Relaxed crystal structures

CuTiSe2 (R3m), relaxed in r2SCAN:
{"group": "R3m", "cell": {"a": 3.718, "c": 19.552}, "sites": [["Ti", "3a", 0, 0, 0], ["Cu", "3a", 0, 0, 0.1408], ["Se", "3a", 0, 0, 0.2597], ["Se", "3a", 0, 0, 0.7489]]}

Cu4ScSe4 (P-3m1), relaxed in r2SCAN:
{"group": "P-3m1", "cell": {"a": 3.898, "c": 13.049}, "sites": [["Sc", "1a", 0, 0, 0], ["Se", "2d", "1/3", "2/3", 0.1209], ["Cu", "2d", "2/3", "1/3", 0.193], ["Se", "2d", "2/3", "1/3", 0.3735], ["Cu", "2d", "1/3", "2/3", 0.4314]]}

LiCu2Se2 (P-421m), relaxed in r2SCAN:
{"group": "P-42_1m", "cell": {"a": 6.768, "c": 3.891}, "sites": [["Li", "2a", 0, 0, 0], ["Cu", "4e", 0.1401, 0.6401, 0.7502], ["Se", "4e", 0.2881, 0.7881, 0.2533]]}

Cu5ZnSe4 (P-4), relaxed in r2SCAN:
{"group": "P-4", "cell": {"a": 6.456, "c": 4.243}, "sites": [["Zn", "1a", 0, 0, 0], ["Cu", "1c", 0.5, 0.5, 0], ["Cu", "4h", 0.143, 0.6391, 0.7614], ["Se", "4h", 0.2719, 0.7692, 0.267]]}

Cu5PdSe4 (P-4), relaxed in r2SCAN:
{"group": "P-4", "cell": {"a": 6.376, "c": 4.326}, "sites": [["Pd", "1a", 0, 0, 0], ["Cu", "1c", 0.5, 0.5, 0], ["Cu", "4h", 0.145, 0.6441, 0.7529], ["Se", "4h", 0.2751, 0.7651, 0.2597]]}

AgCu2Se2 (P-421m), relaxed in r2SCAN:
{"group": "P-42_1m", "cell": {"a": 6.813, "c": 4.074}, "sites": [["Ag", "2a", 0, 0, 0], ["Cu", "4e", 0.1459, 0.6459, 0.7693], ["Se", "4e", 0.2903, 0.7903, 0.2815]]}

Cu6Se3S (Cmm2), relaxed in r2SCAN:
{"group": "Cmm2", "cell": {"a": 8.825, "b": 8.972, "c": 8.478}, "sites": [["Cu", "4c", 0.25, 0.25, 0], ["Cu", "4d", 0.149, 0, 0.8784], ["S", "4d", 0.2766, 0, 0.1158], ["Cu", "4e", 0, 0.361, 0.1104], ["Se", "4e", 0, 0.2282, 0.8601], ["Cu", "4c", 0.25, 0.25, 0.4878], ["Cu", "4d", 0.1513, 0, 0.3516], ["Se", "4d", 0.2673, 0, 0.6189], ["Cu", "4e", 0, 0.3553, 0.6099], ["Se", "4e", 0, 0.2279, 0.3538]]}
